Relaxed surfaces of Cs4Te3S2Se (P1)

Miller indices refer to the conventional cell with roughly a = 7.0 Å, b = 7.1 Å, c = 8.3 Å, alpha = 89.7°, beta = 89.6°, gamma = 110.2°. A slab's termination, or an adsorbate's site, needn't be the most stable one. Unless it was free, the lattice is the bulk crystal's, which may come from another functional.

A (001) slab (8 Cs, 4 S, 2 Se and 6 Te atoms), relaxed in r2SCAN+rVV10 with the first 9 atoms held:
20
Lattice="7.0684 0 0 2.4375 6.6052 0 0 0 31.7935" pbc="T T F"
Cs 9.132 5.97 12.48
S 7.604 2.705 13.833
Se 5.544 5.917 13.754
Cs 3.919 2.698 14.84
Te 7.084 4.568 15.305
Cs 0.976 0.362 16.489
Te 4.568 0.452 17.858
S 2.285 3.711 17.965
Cs 6.031 3.71 19.144
Cs 1.009 0.23 8.285
Te 4.549 0.487 9.411
S 2.288 3.762 9.733
Cs 6.037 3.746 10.842
Te 2.833 1.867 11.108
Te 2.773 1.865 19.438
Cs 9.167 5.913 20.853
S 7.633 2.577 22.05
Se 5.499 5.784 22.136
Cs 3.904 2.491 23.151
Te 7.068 4.367 23.53

A (100) slab (8 Cs, 4 S, 2 Se and 6 Te atoms), relaxed in r2SCAN+rVV10 with the first 6 atoms held:
20
Lattice="7.0684 0 0 0.0513 8.2989 0 0 0 28.574" pbc="T T F"
Te 0.292 5.411 12.257
Te 2.079 3.832 13.682
Cs 5.556 2.463 13.779
Cs 4.257 6.758 14.795
Se 0.669 8.032 14.842
Te 2.158 1.29 16.184
Se 3.225 7.827 8.177
Cs 6.797 6.671 8.316
Te 4.62 1.05 9.599
Cs 3.471 4.881 10.307
S 6.819 3.894 10.46
Cs 1.388 0.796 11.388
S 5.096 7.961 11.517
S 4.502 3.821 16.969
Cs 1.124 5.092 17.148
S 2.789 8.091 17.996
Cs 6.115 0.74 18.092
Te 4.848 5.274 18.857
Cs 2.88 2.434 20.241
Te 6.433 3.785 20.547

A (010) slab (8 Cs, 4 S, 2 Se and 6 Te atoms), relaxed in r2SCAN+rVV10 with the first 7 atoms held:
20
Lattice="7.0406 0 0 -0.0203 8.299 0 0 0 28.7506" pbc="T T F"
Te 0.262 7.013 12.473
S 1.85 0.178 13.617
Cs 5.298 1.528 13.93
Cs 3.876 5.812 14.821
S 0.28 4.335 14.878
Te 1.837 2.847 15.97
Cs 0.665 7.445 16.785
S 3.042 4.936 8.05
Cs 6.642 5.776 8.189
Te 4.219 3.213 9.196
Cs 3.155 7.699 10.252
Se 6.625 0.269 10.559
Te 4.946 4.506 11.523
Cs 1.39 3.178 11.723
Se 4.099 0.26 17.081
Cs 5.939 3.202 18.223
Te 2.449 4.417 18.212
Te 4.833 7.072 19.017
S 6.245 0.322 20.202
Cs 2.566 1.212 20.391

A (10-1) slab (12 Cs, 6 S, 3 Se and 9 Te atoms), relaxed in r2SCAN+rVV10 with the first 10 atoms held:
30
Lattice="7.0684 0 0 -2.3861 10.6319 0 0 0 30.9641" pbc="T T F"
Cs 1.105 9.884 13.346
S 4.427 8.963 14.081
Te 0.24 0.638 14.594
Se 0.618 4.297 14.991
Te 2.158 6.351 15.076
Cs 4.205 3.27 15.746
Te 2.027 0.286 16.692
Cs -1.008 7.157 16.825
S 2.678 6.367 17.449
Cs 3.118 9.905 17.618
Cs 3.094 5.144 8.152
S -0.498 5.044 9.067
Te 0.325 7.276 9.443
Se 3.103 0.195 9.83
Te 4.623 2.212 10.072
Cs 4.307 9.847 10.636
Te 2.153 6.786 11.455
Cs 1.32 3.009 11.613
S 5.006 2.328 12.441
Cs 5.598 5.873 12.48
Cs 1.106 3.379 18.568
S 4.545 2.485 19.297
Te 4.984 4.786 19.909
Se -1.836 8.426 20.125
Te -0.195 10.399 20.126
Cs 1.636 7.278 20.851
Cs 6.29 0.452 22.132
Te -0.528 4.409 22.18
S 0.536 10.282 22.428
Cs 3.003 3.027 22.518

A (101) slab (12 Cs, 6 S, 3 Se and 9 Te atoms), relaxed in r2SCAN+rVV10 with the first 10 atoms held:
30
Lattice="7.0684 0 0 2.4888 10.5814 0 0 0 30.7772" pbc="T T F"
Cs 4.257 0.781 13.376
S 6.916 7.779 13.37
Cs 3.593 8.702 14.103
Se 0.669 1.747 14.208
Cs 5.607 4.543 15.082
Te 7.411 7.797 15.733
Te 2.13 5.673 15.861
Te 2.209 2.126 16.229
S 5.218 10.397 16.776
Cs 6.112 0.602 17.407
S 6.708 1.282 8.393
Cs 6.66 4.677 8.425
Cs 3.367 2.153 8.748
Se 3.093 5.789 8.946
Cs 8.189 8.67 9.874
Te 4.627 9.768 10.635
Te 0.318 1.293 10.703
Te 4.573 6.214 11.003
S 5.076 3.897 11.562
Cs 1.446 4.706 12.264
S 4.573 3.703 18.384
Cs 4.277 7.321 18.521
Cs 1.245 4.542 19.339
Se 7.673 8.223 19.419
Cs 3.054 0.551 20.193
Te 4.896 3.741 20.766
Te 6.602 1.621 21.229
Te 2.205 8.723 21.348
S 3.054 6.503 21.797
Cs 6.555 6.626 22.641

A (01-1) slab (12 Cs, 6 S, 3 Se and 9 Te atoms), relaxed in r2SCAN+rVV10 with the first 13 atoms held:
30
Lattice="7.0406 0 0 2.4268 10.6618 0 0 0 31.11" pbc="T T F"
Te 4.995 0.986 12.536
Cs 7.725 7.847 12.597
Cs 3.112 4.206 13.352
Se 6.57 4.794 14.353
Te 7.303 2.386 14.868
Te 4.263 7.611 15.015
S 2.707 9.455 15.086
Cs 6.302 10.647 15.959
S 1.83 2.821 16.674
Cs 8.452 6.331 17.081
Te 4.975 7.485 17.698
Cs 5.278 3.684 17.758
Cs 0.665 0.043 18.513
Cs 5.374 8.564 8.361
Se 8.867 8.755 9.19
Te 2.744 6.434 9.767
Te 4.269 1.253 9.891
S 2.741 3.081 10.034
Cs 6.392 4.155 10.691
S 4.333 7.001 11.494
Cs 3.809 10.548 11.838
Se 4.137 0.646 19.494
Te 7.292 8.924 20.1
S 7.338 5.184 20.207
Te 1.889 3.375 20.296
Cs 3.529 6.575 21.171
S 8.765 9.483 21.945
Cs 5.933 2.428 22.161
Cs 5.106 10.325 22.693
Te 2.439 3.404 23.03

A (1-11) slab (12 Cs, 6 S, 3 Se and 9 Te atoms), relaxed in r2SCAN+rVV10 with the first 10 atoms held:
30
Lattice="8.0669 0 0 -3.9465 10.1284 0 0 0 29.8828" pbc="T T F"
Cs 4.049 6.852 12.932
Cs 0.313 1.573 13.507
Se -1.711 4.466 14.447
S 2.101 4.44 14.621
Te 0.278 6.015 14.938
Te -1.805 8.89 15.284
S 2.282 8.978 15.343
Cs 4.314 1.805 16.027
Te 4.075 9.817 16.726
Cs 4.273 6.052 16.951
Cs -0.236 10.058 8.425
Cs 4.317 5.07 8.781
Se 2.273 7.767 9.664
Te 6.308 2.127 10.225
S -1.912 7.638 10.158
Te 4.313 9.247 10.163
S 2.353 2.213 10.669
Cs 0.35 5.074 11.338
Te 4.263 3.027 11.894
Cs 0.411 9.402 12.3
Cs 0.225 3.553 17.641
Cs 0.407 8.368 18.291
S 6.145 1.145 19.106
Se 2.265 1.097 19.299
Te 4.295 2.597 19.718
S -1.78 5.598 19.806
Te 2.22 5.602 20.461
Cs 4.498 8.573 20.549
Te -0.221 6.42 21.436
Cs -0.155 2.78 21.534

A (011) slab (12 Cs, 6 S, 3 Se and 9 Te atoms), relaxed in r2SCAN+rVV10 with the first 13 atoms held:
30
Lattice="7.0406 0 0 -2.4674 10.5841 0 0 0 31.2364" pbc="T T F"
Cs -1.015 9.271 12.647
Cs 3.896 2.66 13.389
Se 4.143 6.271 13.545
Cs 0.685 5.164 13.897
S 0.3 1.545 14.359
Cs 2.851 9.347 15.378
Te 4.876 6.242 16.006
S -0.597 8.099 15.98
Te 1.857 1.069 16.142
Te 2.568 3.659 16.857
Cs 6.046 2.803 17.847
Cs 1.449 6.776 18.589
Se 1.696 10.387 18.744
Cs 4.043 9.184 8.335
Se -0.441 2.162 8.375
Cs 3.123 1.31 8.744
S 0.323 8.151 8.991
Cs 5.516 5.275 10.056
Te 0.268 2.115 10.841
S 1.849 3.953 10.802
Te 1.789 7.553 10.811
Te 2.512 10.102 11.644
Cs -1.701 9.318 19.167
S 4.847 5.702 19.636
Cs 2.844 2.812 20.633
S 6.465 1.712 21.116
Te 2.475 10.444 21.172
Te -0.617 5.159 21.375
Te 0.216 7.715 22.144
Cs 3.744 7.124 22.955

A (1-10) slab (12 Cs, 6 S, 3 Se and 9 Te atoms), relaxed in r2SCAN+rVV10 with the first 10 atoms held:
30
Lattice="8.0669 0 0 0.0627 8.2988 0 0 0 32.0742" pbc="T T F"
Cs 0.305 6.721 13.978
Cs 3.987 0.782 14.342
Te 6.199 3.798 15.107
S 2.219 3.905 15.105
Te 4.012 5.383 15.76
Te 0.215 1.241 16.466
Se 6.356 7.988 16.948
S 2.101 8.066 17.106
Cs 0.313 5.077 17.829
Cs 4.21 2.422 18.097
Cs 4.716 6.525 8.523
Cs 7.915 0.937 8.688
Te 2.318 3.727 8.954
S 6.438 3.861 9.739
Te 0.268 5.348 9.9
Te 4.303 1.265 10.672
Se 2.367 7.984 11.026
S 6.158 8.095 11.454
Cs 4.15 4.993 12.092
Cs 0.337 2.468 12.35
Cs 4.248 6.727 19.759
Cs 0.031 0.737 20.07
S 6.21 3.911 20.884
Te 2.133 3.774 21.014
Te 8.002 5.403 21.551
Te 4.101 1.208 22.318
S 6.044 7.991 22.604
Se 2.204 7.949 22.857
Cs 4.402 5.233 23.607
Cs 7.92 2.238 23.679

A (-111) slab (12 Cs, 6 S, 3 Se and 9 Te atoms), relaxed in r2SCAN+rVV10 with the first 10 atoms held:
30
Lattice="8.0669 0 0 -3.995 10.107 0 0 0 29.9835" pbc="T T F"
Cs 0.305 5.903 12.942
Te 0.278 9.639 13.368
Cs 0.201 1.433 14.029
Se -1.711 8.643 14.652
S 2.101 8.797 14.736
Te 4.012 5.827 15.17
S 2.219 4.24 15.479
Te 6.199 4.153 15.542
Cs 3.987 1.242 16.642
Cs 0.313 6.761 17.041
Cs 4.715 2.746 8.462
Te 4.355 6.334 8.702
Cs 0.472 8.205 9.378
Se 2.339 5.264 9.811
S -1.92 5.65 10.135
Te 0.053 2.427 10.339
Te 2.229 0.749 10.572
S 6.291 0.972 10.974
Cs 4.071 8.086 11.912
Cs 4.205 3.423 12.368
Cs 4.129 9.191 17.643
Te 0.164 2.831 18.109
Cs 4.129 4.698 18.752
S 2.024 2.016 19.429
Se 6.304 1.875 19.507
S -1.847 7.466 19.892
Te -0.009 9.042 19.967
Te 2.183 7.45 20.555
Cs -0.214 4.714 21.227
Cs -3.425 10.013 21.633

A (11-2) slab (16 Cs, 8 S, 4 Se and 12 Te atoms), relaxed in r2SCAN+rVV10 with the first 10 atoms held:
40
Lattice="11.5754 0 0 0.0529 11.6172 0 0 0 27.9413" pbc="T T F"
Cs 5.116 1.868 13.494
Cs 1.023 7.521 13.536
S 1.998 4.101 13.84
Te 4.023 9.882 13.989
S 9.814 9.995 13.953
Se 7.944 4.199 14.053
Te 9.117 0.692 14.2
Te 8.439 6.697 14.387
Cs 4.773 6.175 14.518
Cs 1.261 0.717 14.656
S 9.578 4.448 8.342
Se 8.124 10.351 8.332
Te 9.169 6.793 8.532
Cs 1.161 6.039 8.747
Cs 4.893 0.335 8.828
Te 8.393 1.197 8.813
Cs 6.768 4.822 10.565
Cs 10.914 10.774 10.66
S 7.606 1.335 11.106
Se 2.225 1.386 11.09
S 3.811 7.081 11.081
Te 9.96 7.114 11.158
Te 3.341 9.429 11.34
Cs 10.519 3.305 11.544
Te 2.656 3.868 11.548
Cs 7.102 9.415 11.675
Cs 10.982 4.559 16.165
Cs 6.764 10.333 16.411
S 4.048 1.233 16.749
S 7.774 6.914 16.743
Se 2.093 6.901 16.81
Te 9.771 1.002 16.944
Te 2.663 9.389 17.144
Te 3.343 3.521 17.163
Cs 6.973 3.471 17.537
Cs 10.656 8.845 17.483
Cs 1.435 1.114 19.249
Cs 4.722 7.276 19.257
S 2.142 9.497 19.477
Te 3.947 3.742 19.849

A (2-10) slab (12 Cs, 6 S, 3 Se and 9 Te atoms), relaxed in r2SCAN+rVV10 with the first 10 atoms held:
30
Lattice="8.2991 0 0 -0.1047 13.4348 0 0 0 28.7437" pbc="T T F"
Se 7.975 3.174 13.473
S 3.816 12.24 13.516
Cs 2.392 5.567 13.604
Cs 0.707 10.295 13.599
Te 1.243 1.182 13.89
Te 5.309 10.915 14.875
Cs 6.679 6.221 15.14
Cs 5.079 1.707 15.15
Te 3.74 8.649 15.233
S 7.977 13.237 15.258
Cs 6.344 7.208 8.573
Se 7.672 10.344 9.792
Cs 0.831 4.221 10.218
S 3.69 6.182 10.348
Te 0.948 8.442 10.367
Te 5.263 4.634 11.375
Te 3.754 2.321 11.544
Cs 4.708 9.274 11.634
S 7.883 7.114 11.842
Cs 6.632 13.385 11.789
S 3.818 4.924 16.975
Se 7.945 9.389 16.969
Cs 2.315 11.849 16.997
Cs 0.674 2.82 17.074
Te 1.191 7.395 17.339
Te 5.247 3.627 18.424
S 7.962 5.836 18.45
Cs 5.23 7.842 18.587
Te 3.654 1.499 19.163
Cs 2.328 4.912 20.24

A (-211) slab (16 Cs, 8 S, 4 Se and 12 Te atoms), relaxed in r2SCAN+rVV10 with the first 15 atoms held:
40
Lattice="10.8679 0 0 -3.3386 11.1272 0 0 0 30.4092" pbc="T T F"
Se 5.328 9.02 12.569
Te 1.211 11.025 12.607
S 4.07 5.799 14.184
S -0.212 7.532 14.187
Cs 9.941 0.722 14.598
Cs 5.823 2.759 14.838
Te 0.605 5.365 14.869
Cs 2.834 8.964 15.238
Cs 7.219 7.539 15.47
Te -0.781 10.812 15.559
Se 2.363 2.236 15.773
Te 9.113 4.241 15.811
S 7.691 0.749 17.391
S -2.234 10.142 17.388
Cs 3.637 5.066 17.802
Cs 8.09 2.746 8.553
Te 0.767 2.432 9.175
Se 0.385 4.928 9.227
S -0.463 1.632 11.085
S 6.198 3.268 11.308
Cs 2.114 7.483 11.446
Cs -2.152 9.704 11.621
Te 6.922 0.989 11.697
Cs 9.134 4.808 12.084
Cs 2.737 3.244 12.157
Te 5.508 6.472 12.386
Cs -0.497 7.184 18.003
Te 5.173 9.708 18.088
Cs -0.11 2.098 18.538
Cs 4.098 0.731 18.722
Te 7.15 4.058 18.74
Se 6.948 6.585 19.103
Te 2.858 8.627 19.201
S 1.229 5.042 20.292
S 5.612 3.337 20.486
Cs 7.602 0.615 21.019
Te 2.035 3.072 21.441
Cs 4.252 6.215 21.683
Cs 9.013 5.118 21.795
Te -0.141 1.9 22.63
